Relaxed structures from a DFT study of a Si dangling bond (backed by two Si and one O) near the interface of SiO2 on Si0.75Ge0.25(001) strained to Si

They can include metastable forms and reference structures, such as a clean host or a free molecule. Learned potentials proposed many of the starting structures, and made any amorphous part.

A reaction's end (Ge20H7O70Si113, net moment 1 μB), relaxed in r2SCAN:
210
Lattice="10.8886 0 0 0 10.8886 0 0.5327 0.1803 30.2467" pbc="T T T"
O 2.79 8.206 0.134
O 8.281 2.691 0.263
Si 1.643 7.095 0.581
Si 3.938 9.29 0.627
Si 4.475 4.099 0.684
Si 1.379 1.213 0.805
Si 7.22 1.541 0.778
Si 9.38 3.807 0.774
Si 7.49 7.385 0.767
Si 9.187 9.127 0.772
Si 2.865 5.436 1.831
Si 5.6 8.197 1.938
Si 8.32 5.522 2
Si 0.116 8.193 1.99
Si 2.871 10.856 2.047
Si 0.064 2.654 2.091
Si 5.712 2.749 2.112
Si 8.297 10.85 2.102
Si 1.531 4.087 3.288
Si 4.217 6.789 3.28
Si 4.226 1.398 3.364
Si 7.008 4.159 3.439
Si 9.71 6.803 3.394
Si 1.48 9.518 3.395
Si 6.86 9.55 3.412
Si 9.636 1.32 3.474
Si 2.873 2.769 4.714
Si 2.894 8.163 4.696
Si 8.303 8.189 4.719
Si 8.339 2.765 4.789
Ge 0.166 5.404 4.758
Ge 5.538 5.461 4.767
Ge 0.125 10.85 4.824
Ge 5.527 10.905 4.811
Ge 1.552 6.821 6.149
Ge 1.526 1.401 6.156
Ge 6.955 1.412 6.181
Si 4.196 4.081 6.164
Si 9.687 4.064 6.189
Ge 6.959 6.844 6.162
Si 4.17 9.504 6.167
Si 9.62 9.494 6.183
Si 5.561 2.759 7.549
Si 8.321 5.433 7.529
Si 5.558 8.195 7.547
Si 11.015 8.162 7.525
Si 2.853 10.882 7.541
Si 0.14 2.727 7.571
Si 2.88 5.439 7.561
Si 8.306 10.887 7.556
Si 4.197 1.387 8.877
Si 9.649 1.371 8.926
Si 1.524 4.067 8.911
Si 6.961 4.086 8.903
Si 4.215 6.83 8.922
Si 9.664 6.8 8.884
Si 1.486 9.517 8.891
Si 6.928 9.539 8.906
Si 8.306 8.165 10.227
Si 2.894 2.739 10.282
Si 8.307 2.748 10.298
Ge 5.584 5.438 10.298
Ge 11.012 5.409 10.277
Si 2.857 8.202 10.281
Ge 5.532 10.914 10.276
Ge 11.005 10.86 10.303
Ge 1.543 1.371 11.687
Ge 6.897 1.42 11.709
Si 4.228 4.07 11.703
Si 9.663 4.067 11.709
Ge 1.52 6.794 11.681
Ge 6.986 6.833 11.703
Si 9.604 9.475 11.653
Si 4.172 9.569 11.688
Si 10.941 8.104 13.015
Si 5.563 8.236 13.001
Si 8.23 10.826 12.99
Si 11.046 2.72 13.052
Si 2.917 5.433 13.075
Si 8.341 5.432 13.103
Si 2.865 10.904 13.142
Si 5.543 2.784 13.17
Si 9.612 1.291 14.254
Si 1.424 9.431 14.32
Si 1.56 4.057 14.415
Si 4.273 6.888 14.376
Si 6.884 9.53 14.431
Si 6.983 4.136 14.51
Si 9.651 6.801 14.506
Si 4.189 1.421 14.567
Si 10.9 10.752 15.589
Si 8.38 2.652 15.706
Si 2.81 8.16 15.703
Ge 11.095 5.412 15.823
Ge 5.77 5.739 15.847
Si 8.272 8.221 15.808
Ge 5.585 10.92 15.907
Si 3.028 2.972 15.954
O 1.076 0.891 16.301
Si 10.081 3.619 16.988
Si 4.21 4.601 17.089
Si 1.82 6.576 17.123
Si 3.956 9.621 17.093
Si 9.421 9.758 17.099
Si 7.304 1.162 17.154
Si 0.811 2.005 17.448
O 2.32 2.622 17.455
Ge 6.93 7.189 17.499
O 3.031 5.606 17.655
O 8.372 10.906 17.656
H 3.025 10.548 17.794
O 5.017 3.98 18.361
H 9.652 3.983 18.35
O 1.111 7.221 18.439
O 9.998 8.972 18.421
O 6.806 2.013 18.455
Si 5.328 8.574 18.613
O 11.195 1.206 18.764
Si 6.325 3.411 19.111
O 7.55 4.482 19.143
O 9.593 6.418 19.172
Si 10.634 7.673 19.165
Si 8.009 6.037 19.362
O 5.928 9.86 19.466
O 4.723 7.545 19.751
Si 10.92 1.232 20.353
O 5.862 3.116 20.616
O 9.332 1.177 20.728
O 11.037 8.128 20.663
O 0.677 2.599 20.892
O 7.739 6.36 20.943
O 4.657 0.8 21.044
Si 5.637 10.409 20.968
O 0.703 10.771 20.963
O 3.269 2.981 21.232
Si 4.541 7.671 21.362
Si 4.727 2.36 21.475
O 1.591 4.961 21.627
Si 10.937 9.434 21.61
O 7.041 10.883 21.587
O 3.02 7.271 21.732
Si 8.596 0.25 21.85
Si 1.79 3.343 21.785
O 4.924 9.195 21.784
O 9.358 9.711 21.871
O 5.498 6.654 22.165
Si 7.011 6.141 22.379
Si 2.316 6.069 22.555
O 7.02 4.586 22.856
O 5.215 2.573 23.007
O 0.797 9.158 23.005
O 8.737 0.963 23.286
O 1.536 2.812 23.288
O 3.458 5.252 23.364
O 7.676 7.044 23.548
O 1.303 6.673 23.652
Si 6.23 3.543 23.825
H 2.026 3.187 24.026
Si 0.651 8.055 24.172
O 9.999 7.77 24.473
Si 8.081 1.223 24.73
O 7.224 2.594 24.671
O 5.38 4.422 24.89
Si 3.934 5.128 24.893
Si 8.547 7.26 24.895
O 7.15 10.835 25.151
O 1.368 8.589 25.497
O 2.815 4.154 25.564
O 4.015 6.579 25.584
O 8.638 5.832 25.667
O 9.307 1.441 25.761
O 7.938 8.402 25.88
O 5.419 8.833 25.964
H 2.833 10.588 26.031
Si 6.858 9.58 26.148
O 0.766 2.683 26.364
Si 2.132 9.447 26.63
Si 4.519 7.672 26.672
Si 1.994 3.613 26.842
Si 10.148 2.276 26.852
O 9.374 3.678 27.137
Si 8.943 5.249 27.148
O 3.226 8.425 27.298
O 5.249 4.159 27.675
O 1.485 4.896 27.678
O 1.049 10.007 27.694
O 6.903 10.203 27.652
O 3.024 2.745 27.753
O 10.13 6.18 27.78
O 5.362 6.837 27.791
O 5.291 1.43 27.931
O 7.583 5.375 28.008
O 10.339 1.262 28.113
Si 4.555 2.821 28.294
Si 6.014 5.449 28.332
Si 6.107 0.246 28.712
Si 11.351 5.633 28.719
Si 11.068 10.847 28.765
H 2.688 4.528 29.287
O 1.296 6.792 29.496
O 10.001 9.849 29.472
O 5.067 10.202 29.532
H 7.752 7.311 29.579
O 7.149 0.975 29.7
O 10.566 4.595 29.669
O 1.167 0.459 29.942
O 4.537 3.049 29.901
O 5.804 5.345 29.941
O 2.254 4.375 30.132
H 2.274 3.395 30.24

A reaction's end (Ge20H7O70Si113, net moment 1 μB), relaxed in r2SCAN:
210
Lattice="10.8886 0 0 0 10.8886 0 0.5327 0.1803 30.2467" pbc="T T T"
O 2.803 8.268 0.133
O 8.286 2.75 0.241
Si 4.471 3.773 0.309
H 3.05 4.207 0.489
Si 1.642 7.19 0.6
Si 3.941 9.378 0.596
Si 1.205 1.272 0.695
Si 7.218 1.583 0.729
Si 9.083 9.123 0.74
Si 9.395 3.828 0.829
Si 7.391 7.404 0.77
Si 2.807 0.08 1.94
Si 5.621 2.771 2.044
Si 8.273 5.56 1.972
Si 0.04 8.252 1.954
Si 5.548 8.27 1.959
Si 2.653 5.72 2.129
Si 8.263 10.893 2.084
Si 10.904 2.665 2.165
Si 4.159 1.432 3.332
Si 1.438 9.601 3.327
Si 1.435 4.134 3.364
Si 6.924 4.2 3.373
Si 9.662 6.843 3.376
Si 4.198 6.921 3.369
Si 6.825 9.611 3.417
Si 9.577 1.336 3.511
Si 2.836 2.811 4.718
Si 8.264 8.233 4.713
Si 2.828 8.281 4.719
Ge 5.468 0.07 4.803
Si 8.25 2.807 4.765
Ge 5.503 5.499 4.769
Ge 10.959 5.458 4.802
Ge 0.091 10.873 4.83
Ge 1.494 6.886 6.143
Ge 1.478 1.445 6.157
Ge 6.891 1.459 6.182
Si 4.151 4.127 6.167
Si 9.589 4.101 6.199
Ge 6.917 6.89 6.162
Si 9.581 9.525 6.189
Si 4.115 9.585 6.195
Si 8.257 5.479 7.55
Si 5.506 8.241 7.543
Si 10.966 8.203 7.545
Si 8.257 10.93 7.547
Si 2.801 0.06 7.57
Si 5.51 2.805 7.561
Si 10.964 2.768 7.561
Si 2.827 5.493 7.551
Si 4.149 1.442 8.899
Si 9.6 1.407 8.926
Si 1.47 4.11 8.899
Si 6.905 4.127 8.92
Si 9.617 6.836 8.898
Si 4.168 6.871 8.921
Si 1.44 9.56 8.903
Si 6.884 9.578 8.904
Si 8.259 8.204 10.235
Ge 5.489 0.062 10.28
Si 2.84 2.791 10.291
Si 8.261 2.783 10.303
Ge 10.967 5.442 10.283
Ge 5.529 5.478 10.31
Si 2.815 8.24 10.285
Ge 10.955 10.899 10.312
Ge 1.497 1.407 11.693
Ge 6.858 1.448 11.716
Si 4.18 4.107 11.717
Si 9.622 4.096 11.714
Ge 1.483 6.825 11.682
Ge 6.943 6.865 11.71
Si 9.562 9.507 11.664
Si 4.133 9.602 11.693
Si 10.907 8.132 13.017
Si 5.523 8.268 13.009
Si 8.189 10.856 13.004
Si 11.001 2.748 13.063
Si 2.874 5.468 13.088
Si 8.301 5.46 13.107
Si 2.824 10.935 13.145
Si 5.502 2.809 13.174
Si 9.573 1.316 14.272
Si 1.389 9.456 14.326
Si 1.519 4.084 14.421
Si 4.237 6.919 14.386
Si 6.849 9.552 14.443
Si 6.946 4.156 14.514
Si 9.622 6.823 14.506
Si 4.152 1.442 14.574
Si 10.869 10.773 15.6
Si 8.339 2.675 15.726
Si 2.775 8.188 15.716
Ge 11.057 5.432 15.834
Ge 5.738 5.76 15.845
Si 8.253 8.242 15.808
Ge 5.544 10.936 15.92
Si 2.99 2.996 15.953
O 1.054 0.909 16.302
Si 10.051 3.633 17
Si 4.175 4.624 17.084
Si 1.785 6.598 17.13
Si 3.937 9.622 17.121
Si 9.394 9.774 17.114
Si 7.264 1.173 17.167
Si 0.785 2.018 17.453
O 2.29 2.645 17.457
Ge 6.933 7.178 17.491
O 2.999 5.63 17.657
O 8.341 10.922 17.662
H 3.017 10.54 17.849
O 4.983 3.988 18.346
H 9.639 3.995 18.368
O 1.081 7.241 18.448
O 9.962 8.983 18.44
O 6.755 2.006 18.476
Si 5.349 8.559 18.605
O 11.179 1.206 18.765
Si 6.279 3.416 19.112
O 7.519 4.47 19.126
O 9.571 6.426 19.193
Si 10.607 7.687 19.184
Si 7.992 6.017 19.375
O 5.961 9.844 19.447
O 4.798 7.512 19.754
Si 10.905 1.232 20.355
O 5.797 3.151 20.616
O 9.318 1.167 20.727
O 11.022 8.138 20.68
O 0.65 2.604 20.889
Si 5.647 10.405 20.94
O 4.654 0.787 20.965
O 7.734 6.278 20.97
O 0.696 10.777 20.973
O 3.227 2.934 21.289
Si 4.583 7.662 21.358
Si 4.7 2.328 21.466
O 1.574 4.976 21.584
Si 10.939 9.443 21.635
O 7.036 10.881 21.585
O 3.05 7.264 21.676
Si 1.747 3.358 21.795
O 4.932 9.197 21.762
Si 8.589 0.252 21.862
O 9.362 9.718 21.91
O 5.53 6.672 22.209
Si 7.012 6.066 22.411
Si 2.338 6.071 22.499
O 6.964 4.511 22.889
O 5.236 2.446 22.991
O 0.824 9.17 23.02
O 8.723 0.98 23.288
O 1.435 2.887 23.306
O 3.478 5.211 23.265
O 1.397 6.695 23.645
O 7.738 6.907 23.588
Si 6.192 3.44 23.844
H 1.833 3.348 24.052
Si 0.708 8.053 24.18
O 10.06 7.709 24.436
O 7.19 2.52 24.728
Si 8.13 1.195 24.768
Si 3.9 5.132 24.812
O 5.265 4.283 24.87
Si 8.646 7.143 24.903
O 7.306 10.752 25.234
O 4.122 6.607 25.421
O 2.655 4.364 25.525
O 1.374 8.59 25.536
O 9.405 1.46 25.729
O 8.823 5.727 25.689
O 8.025 8.26 25.9
O 5.52 8.809 25.985
H 2.868 10.54 26.146
Si 6.996 9.473 26.192
O 0.875 2.646 26.433
Si 4.614 7.604 26.6
Si 2.19 9.365 26.701
Si 2.163 3.538 26.832
Si 10.257 2.201 26.879
O 3.42 2.612 27.239
O 9.46 3.575 27.239
Si 9.12 5.163 27.18
O 3.308 8.304 27.267
O 5.667 3.982 27.473
O 5.605 1.213 27.593
O 5.462 6.681 27.645
O 7.101 9.981 27.736
O 10.407 5.988 27.765
Si 4.882 2.624 27.91
O 1.16 9.867 27.857
O 1.811 4.629 27.98
O 10.413 1.12 28.082
O 7.789 5.429 28.063
Si 6.184 5.34 28.212
Si 6.266 11.034 28.644
Si 0.695 5.499 28.777
Si 11.048 10.704 28.819
O 9.895 9.712 29.398
O 4.842 2.688 29.528
O 1.48 6.71 29.506
O 5.136 10.229 29.493
O 7.241 0.965 29.639
H 7.597 7.343 29.593
O 2.136 2.376 29.655
H 2.54 3.231 29.828
O 5.788 5.176 29.787
O 10.851 4.556 29.853
O 0.912 0.265 30.185

A reaction's end (Ge20H7O70Si113, net moment 1 μB), relaxed in HSE06:
210
Lattice="10.8886 0 0 0 10.8886 0 0.5327 0.1803 30.2467" pbc="T T T"
H 1.768 3.219 0.081
O 2.799 8.202 0.158
O 8.285 2.692 0.29
Si 1.651 7.093 0.6
Si 3.946 9.284 0.645
Si 4.482 4.105 0.686
Si 1.376 1.2 0.829
Si 7.224 1.541 0.793
Si 9.382 3.807 0.799
Si 7.502 7.387 0.797
Si 9.201 9.132 0.795
Si 2.87 5.432 1.835
Si 8.322 5.52 2.024
Si 0.123 8.188 2.008
Si 5.605 8.192 1.956
Si 0.065 2.647 2.108
Si 5.71 2.749 2.116
Si 2.869 10.841 2.063
Si 8.298 10.851 2.118
Si 1.537 4.082 3.294
Si 4.217 6.784 3.288
Si 4.224 1.396 3.366
Si 7.005 4.153 3.449
Si 9.714 6.801 3.407
Si 1.484 9.509 3.412
Si 6.863 9.547 3.422
Si 9.634 1.319 3.488
Si 2.876 2.766 4.718
Si 2.899 8.156 4.706
Si 8.306 8.188 4.725
Si 8.338 2.763 4.797
Ge 0.171 5.398 4.763
Ge 5.537 5.458 4.773
Ge 0.126 10.846 4.832
Ge 5.525 10.904 4.814
Ge 1.527 1.399 6.16
Ge 6.953 1.409 6.186
Si 4.195 4.077 6.169
Si 9.687 4.061 6.192
Ge 1.554 6.816 6.155
Ge 6.959 6.842 6.166
Si 4.17 9.501 6.171
Si 9.619 9.49 6.189
Si 8.322 5.429 7.528
Si 5.557 8.194 7.548
Si 11.014 8.158 7.525
Si 2.854 10.877 7.541
Si 0.138 2.725 7.572
Si 5.56 2.758 7.551
Si 2.881 5.434 7.564
Si 8.305 10.884 7.557
Si 4.195 1.386 8.873
Si 9.646 1.37 8.923
Si 1.523 4.063 8.909
Si 6.961 4.083 8.898
Si 4.213 6.829 8.919
Si 9.663 6.799 8.88
Si 1.486 9.513 8.886
Si 6.928 9.536 8.904
Si 8.305 8.162 10.22
Si 2.893 2.736 10.275
Si 8.305 2.745 10.292
Ge 5.584 5.436 10.29
Ge 11.01 5.409 10.271
Si 2.854 8.2 10.275
Ge 5.532 10.912 10.271
Ge 11.003 10.857 10.294
Si 9.602 9.472 11.643
Ge 1.541 1.367 11.677
Ge 6.895 1.419 11.706
Si 4.226 4.067 11.691
Si 9.659 4.066 11.698
Ge 1.518 6.794 11.677
Ge 6.984 6.832 11.694
Si 4.166 9.568 11.678
Si 11.042 2.719 13.034
Si 10.938 8.107 13.007
Si 5.555 8.235 12.986
Si 8.23 10.82 12.98
Si 2.918 5.429 13.062
Si 8.338 5.429 13.09
Si 2.863 10.901 13.132
Si 5.536 2.784 13.16
Si 9.614 1.29 14.236
Si 1.422 9.434 14.312
Si 1.556 4.053 14.392
Si 4.268 6.887 14.36
Si 6.877 9.526 14.413
Si 6.977 4.136 14.492
Si 9.642 6.803 14.488
Si 4.181 1.42 14.553
Si 10.893 10.752 15.576
Si 8.375 2.649 15.676
Si 2.809 8.157 15.689
Ge 11.091 5.411 15.79
Ge 5.767 5.741 15.83
Si 8.254 8.212 15.789
Si 3.013 2.969 15.934
Ge 5.58 10.916 15.887
O 1.056 0.873 16.32
Si 10.071 3.622 16.951
Si 7.301 1.164 17.127
Si 4.2 4.598 17.064
Si 1.814 6.57 17.1
Si 3.957 9.616 17.079
Si 9.404 9.751 17.066
Si 0.797 2.014 17.438
O 2.304 2.625 17.429
Ge 6.922 7.183 17.492
O 3.023 5.602 17.628
O 8.366 10.905 17.622
H 3.026 10.544 17.774
O 5.016 3.978 18.327
H 9.629 4.002 18.303
O 6.805 2.022 18.421
O 1.094 7.211 18.409
O 9.988 8.958 18.377
Si 5.322 8.574 18.61
O 11.18 1.258 18.774
Si 6.316 3.41 19.087
O 7.54 4.48 19.134
Si 10.625 7.673 19.137
O 9.584 6.421 19.167
Si 8.005 6.03 19.358
O 5.916 9.86 19.459
O 4.724 7.551 19.752
Si 10.909 1.256 20.36
O 5.839 3.111 20.584
O 11.036 8.15 20.624
O 9.325 1.195 20.74
O 0.664 2.611 20.922
O 7.741 6.343 20.94
O 0.692 10.786 20.947
O 4.649 0.798 21.032
Si 5.63 10.412 20.959
O 3.257 2.977 21.236
Si 4.547 7.677 21.361
Si 4.717 2.358 21.458
Si 10.928 9.445 21.58
O 7.035 10.885 21.57
O 1.593 4.963 21.651
O 3.032 7.265 21.731
Si 8.588 0.249 21.842
Si 1.787 3.346 21.804
O 4.918 9.203 21.778
O 9.351 9.714 21.838
O 5.516 6.679 22.168
Si 7.02 6.142 22.38
Si 2.321 6.078 22.564
O 7.002 4.591 22.86
O 5.218 2.569 22.983
O 0.781 9.165 22.975
O 8.728 0.932 23.29
O 1.546 2.813 23.305
O 3.459 5.265 23.377
O 7.707 7.031 23.545
O 1.312 6.699 23.651
Si 6.219 3.534 23.815
H 2.015 3.205 24.045
Si 0.656 8.081 24.16
O 10.012 7.787 24.486
O 7.219 2.585 24.649
Si 8.081 1.222 24.73
O 5.359 4.386 24.889
Si 3.934 5.127 24.901
Si 8.563 7.267 24.896
O 7.156 10.843 25.18
O 1.383 8.642 25.465
O 2.796 4.184 25.58
O 4.047 6.575 25.586
O 9.313 1.467 25.745
O 8.663 5.846 25.677
O 7.939 8.408 25.871
O 5.427 8.834 25.987
H 2.855 10.61 26.068
Si 6.864 9.582 26.164
O 0.771 2.695 26.386
Si 2.14 9.458 26.63
Si 4.526 7.668 26.68
Si 10.149 2.28 26.852
Si 2.002 3.617 26.861
O 9.377 3.68 27.145
Si 8.954 5.253 27.154
O 3.22 8.414 27.283
O 3.049 2.75 27.746
O 5.282 4.149 27.684
O 1.504 4.877 27.738
O 1.05 9.998 27.697
O 6.905 10.198 27.67
O 10.147 6.17 27.791
O 5.357 6.83 27.802
O 5.299 1.426 27.956
O 7.593 5.394 28.007
O 10.332 1.244 28.094
Si 4.572 2.823 28.303
Si 6.026 5.449 28.339
Si 6.116 0.243 28.732
Si 11.353 5.633 28.746
Si 11.078 10.849 28.764
H 2.598 4.499 29.305
O 1.299 6.786 29.522
O 10.028 9.858 29.501
H 7.771 7.307 29.61
O 5.083 10.202 29.56
O 7.159 0.972 29.716
O 10.568 4.606 29.702
O 1.187 0.498 29.913
O 4.541 3.059 29.905
O 5.82 5.342 29.946
O 2.269 4.369 30.197

A reaction's end (Ge20H7O70Si113, net moment 1 μB), relaxed in HSE06:
210
Lattice="10.8886 0 0 0 10.8886 0 0.5327 0.1803 30.2467" pbc="T T T"
O 2.811 8.252 0.156
O 8.282 2.747 0.267
Si 4.497 3.788 0.329
H 3.082 4.235 0.527
Si 1.643 7.182 0.616
Si 3.943 9.367 0.612
Si 1.208 1.266 0.714
Si 7.218 1.577 0.745
Si 9.394 3.82 0.849
Si 7.406 7.402 0.792
Si 9.096 9.128 0.756
Si 2.804 0.066 1.954
Si 8.279 5.556 1.993
Si 0.045 8.248 1.964
Si 5.554 8.261 1.967
Si 5.631 2.766 2.061
Si 8.262 10.888 2.096
Si 10.9 2.652 2.181
Si 2.641 5.722 2.156
Si 4.157 1.428 3.336
Si 1.441 9.59 3.339
Si 1.431 4.121 3.376
Si 6.93 4.194 3.388
Si 9.667 6.841 3.386
Si 4.203 6.916 3.378
Si 6.825 9.603 3.423
Si 9.572 1.328 3.526
Si 2.837 2.805 4.724
Si 8.267 8.229 4.715
Si 2.834 8.273 4.724
Ge 5.466 0.065 4.805
Si 8.252 2.802 4.776
Ge 5.504 5.492 4.777
Ge 10.96 5.452 4.81
Ge 0.092 10.864 4.837
Ge 1.498 6.88 6.146
Ge 1.478 1.44 6.161
Ge 6.89 1.453 6.186
Si 4.15 4.12 6.172
Si 9.589 4.097 6.205
Ge 6.918 6.887 6.165
Si 9.579 9.518 6.193
Si 4.114 9.58 6.199
Si 5.506 8.238 7.543
Si 10.965 8.196 7.542
Si 8.257 10.924 7.547
Si 2.801 0.054 7.57
Si 5.509 2.801 7.561
Si 10.964 2.765 7.563
Si 2.829 5.487 7.553
Si 8.256 5.473 7.551
Si 4.149 1.438 8.895
Si 9.598 1.404 8.922
Si 1.471 4.105 8.896
Si 6.905 4.121 8.916
Si 9.617 6.832 8.893
Si 4.167 6.868 8.918
Si 1.439 9.554 8.897
Si 6.885 9.573 8.9
Si 8.259 8.199 10.226
Si 2.84 2.786 10.283
Si 8.26 2.778 10.295
Ge 10.967 5.439 10.276
Ge 5.529 5.473 10.302
Si 2.813 8.236 10.278
Ge 5.49 10.947 10.273
Ge 10.953 10.893 10.302
Ge 1.498 1.401 11.681
Ge 6.857 1.445 11.711
Si 4.179 4.102 11.706
Si 9.619 4.092 11.702
Ge 1.482 6.823 11.678
Ge 6.942 6.862 11.699
Si 9.56 9.502 11.652
Si 4.129 9.599 11.682
Si 10.999 2.745 13.044
Si 10.904 8.133 13.008
Si 5.518 8.265 12.993
Si 8.19 10.848 12.992
Si 2.876 5.463 13.075
Si 8.299 5.455 13.092
Si 2.824 10.93 13.133
Si 5.496 2.808 13.163
Si 9.577 1.312 14.25
Si 1.39 9.456 14.315
Si 1.517 4.078 14.398
Si 4.235 6.915 14.369
Si 6.843 9.547 14.424
Si 6.943 4.155 14.494
Si 9.614 6.823 14.487
Si 4.146 1.439 14.559
Si 10.864 10.772 15.583
Si 8.337 2.67 15.691
Si 2.777 8.183 15.699
Ge 11.055 5.431 15.8
Ge 5.738 5.761 15.829
Si 8.236 8.233 15.789
Si 2.979 2.991 15.934
Ge 5.541 10.93 15.899
O 1.037 0.893 16.313
Si 10.043 3.635 16.962
Si 7.264 1.174 17.136
Si 4.169 4.618 17.061
Si 1.782 6.59 17.104
Si 3.938 9.617 17.105
Si 9.38 9.767 17.079
Si 0.773 2.025 17.44
O 2.276 2.646 17.431
Ge 6.924 7.176 17.485
O 2.994 5.623 17.628
O 8.337 10.92 17.626
H 3.015 10.536 17.823
O 4.986 3.987 18.317
H 9.617 4.012 18.32
O 6.76 2.018 18.435
O 1.069 7.232 18.414
O 9.955 8.97 18.393
Si 5.34 8.562 18.603
O 11.164 1.251 18.769
Si 6.277 3.415 19.087
O 7.513 4.471 19.118
O 9.567 6.43 19.183
Si 10.602 7.688 19.152
Si 7.993 6.014 19.368
O 5.945 9.848 19.443
O 4.792 7.523 19.756
Si 10.902 1.257 20.357
O 5.787 3.136 20.584
O 11.028 8.162 20.636
O 9.32 1.193 20.743
O 0.652 2.621 20.901
Si 5.645 10.407 20.936
O 4.648 0.783 20.97
O 7.742 6.273 20.962
O 0.692 10.795 20.954
O 3.228 2.938 21.288
Si 4.593 7.667 21.361
Si 4.698 2.327 21.452
O 1.585 4.981 21.607
Si 10.937 9.455 21.6
O 7.039 10.889 21.563
O 3.066 7.263 21.687
Si 1.754 3.363 21.804
O 4.942 9.2 21.764
Si 8.589 0.253 21.853
O 9.36 9.722 21.868
O 5.551 6.686 22.205
Si 7.028 6.071 22.405
Si 2.346 6.081 22.515
O 6.965 4.519 22.882
O 5.243 2.456 22.97
O 0.812 9.178 22.986
O 8.721 0.943 23.295
O 1.451 2.88 23.311
O 3.478 5.227 23.29
O 1.396 6.72 23.644
O 7.768 6.902 23.58
Si 6.195 3.442 23.829
H 1.844 3.334 24.059
Si 0.71 8.082 24.165
O 10.068 7.742 24.448
O 7.196 2.519 24.7
Si 8.126 1.192 24.765
Si 3.908 5.123 24.83
O 5.27 4.272 24.863
Si 8.657 7.161 24.901
O 7.29 10.766 25.251
O 2.669 4.346 25.54
O 4.134 6.588 25.451
O 1.389 8.646 25.5
O 9.397 1.468 25.724
O 8.846 5.755 25.698
O 8.015 8.277 25.885
O 5.514 8.806 25.997
Si 6.984 9.48 26.198
H 2.882 10.568 26.174
O 0.873 2.641 26.435
Si 4.607 7.606 26.615
Si 2.189 9.387 26.695
Si 2.155 3.535 26.846
Si 10.252 2.205 26.872
O 9.466 3.585 27.227
Si 9.118 5.171 27.183
O 3.402 2.61 27.278
O 3.292 8.31 27.255
O 5.631 3.998 27.488
O 5.592 1.225 27.625
O 5.45 6.695 27.674
O 7.081 9.989 27.741
O 10.388 5.991 27.803
O 1.144 9.872 27.843
Si 4.867 2.634 27.938
O 1.783 4.631 27.975
O 7.772 5.424 28.043
O 10.403 1.12 28.073
Si 6.172 5.348 28.22
Si 6.257 11.038 28.662
Si 0.684 5.492 28.797
Si 11.045 10.711 28.814
O 9.904 9.722 29.416
O 1.482 6.69 29.53
O 5.137 10.227 29.516
O 4.851 2.707 29.553
H 7.624 7.328 29.616
O 7.234 0.959 29.66
O 2.167 2.407 29.718
O 5.809 5.184 29.801
H 2.596 3.238 29.929
O 10.847 4.552 29.877
O 0.923 0.284 30.165
